Relaxed crystal structures

Sn2Nb2O7 (C2/m), relaxed in r2SCAN:
{"group": "C2/m", "cell": {"a": 8.043, "b": 7.209, "c": 5.433, "beta": 93.94}, "sites": [["Sn", "4g", 0, 0.2641, 0], ["Nb", "4i", 0.2417, 0, 0.5007], ["O", "2c", 0, 0, 0.5], ["O", "4i", 0.3871, 0, 0.7972], ["O", "8j", 0.1977, 0.3111, 0.7021]]}

SnSi2O6 (C2), relaxed in r2SCAN:
{"group": "C2", "cell": {"a": 9.214, "b": 4.838, "c": 5.661, "beta": 90.56}, "sites": [["Sn", "2a", 0, 0.456, 0], ["Si", "4c", 0.2693, 0.2756, 0.3438], ["O", "4c", 0.1494, 0.2241, 0.1367], ["O", "4c", 0.0728, 0.688, 0.7504], ["O", "4c", 0.273, 0.5984, 0.4219]]}

SnMoO4 (P213), relaxed in r2SCAN:
{"group": "P2_13", "cell": {"a": 7.327}, "sites": [["Sn", "4a", 0.8374, 0.8374, 0.8374], ["Mo", "4a", 0.1646, 0.1646, 0.1646], ["O", "4a", 0.3022, 0.3022, 0.3022], ["O", "12b", 0.1352, 0.2768, 0.9519]]}

Cs2Sn2W3O12 (P213), relaxed in r2SCAN:
{"group": "P2_13", "cell": {"a": 11.555}, "sites": [["Cs", "4a", 0.0932, 0.0932, 0.0932], ["Cs", "4a", 0.3453, 0.3453, 0.3453], ["Sn", "4a", 0.5687, 0.5687, 0.5687], ["Sn", "4a", 0.8126, 0.8126, 0.8126], ["W", "12b", 0.6, 0.5352, 0.2475], ["O", "12b", 0.6087, 0.5026, 0.4011], ["O", "12b", 0.7337, 0.5845, 0.1954], ["O", "12b", 0.5642, 0.4069, 0.1761], ["O", "12b", 0.4893, 0.6421, 0.2176]]}

Cs2Sr2W3O12 (P213), no spin, relaxed in r2SCAN:
{"group": "P2_13", "cell": {"a": 11.959}, "sites": [["Cs", "4a", 0.0725, 0.0725, 0.0725], ["Cs", "4a", 0.3081, 0.3081, 0.3081], ["Sr", "4a", 0.5819, 0.5819, 0.5819], ["Sr", "4a", 0.8484, 0.8484, 0.8484], ["W", "12b", 0.6247, 0.4697, 0.2657], ["O", "12b", 0.6649, 0.5242, 0.3985], ["O", "12b", 0.743, 0.4657, 0.1771], ["O", "12b", 0.5675, 0.3327, 0.2809], ["O", "12b", 0.5254, 0.5595, 0.2016]]}

Na2Sn2W3O12 (I213), relaxed in r2SCAN:
{"group": "I2_13", "cell": {"a": 11.13}, "sites": [["Na", "8a", 0.3523, 0.3523, 0.3523], ["Sn", "8a", 0.0791, 0.0791, 0.0791], ["W", "12b", 0.3565, 0, 0.25], ["O", "24c", 0.0545, 0.128, 0.2638], ["O", "24c", 0.3812, 0.3019, 0.5544]]}

K2Sn2W3O12 (I213), relaxed in r2SCAN:
{"group": "I2_13", "cell": {"a": 11.506}, "sites": [["K", "8a", 0.3445, 0.3445, 0.3445], ["Sn", "8a", 0.0772, 0.0772, 0.0772], ["W", "12b", 0.341, 0, 0.25], ["O", "24c", 0.0469, 0.1289, 0.2519], ["O", "24c", 0.3836, 0.2943, 0.5718]]}

SnWO4 (Pnma), relaxed in r2SCAN:
{"group": "Pnma", "cell": {"a": 9.572, "b": 6.165, "c": 7.919}, "sites": [["Sn", "4c", 0.2414, 0.25, 0.1767], ["W", "4c", 0.0857, 0.25, 0.6309], ["O", "4c", 0.9111, 0.25, 0.5603], ["O", "4c", 0.1998, 0.25, 0.4566], ["O", "8d", 0.1201, 1.0079, 0.7507]]}
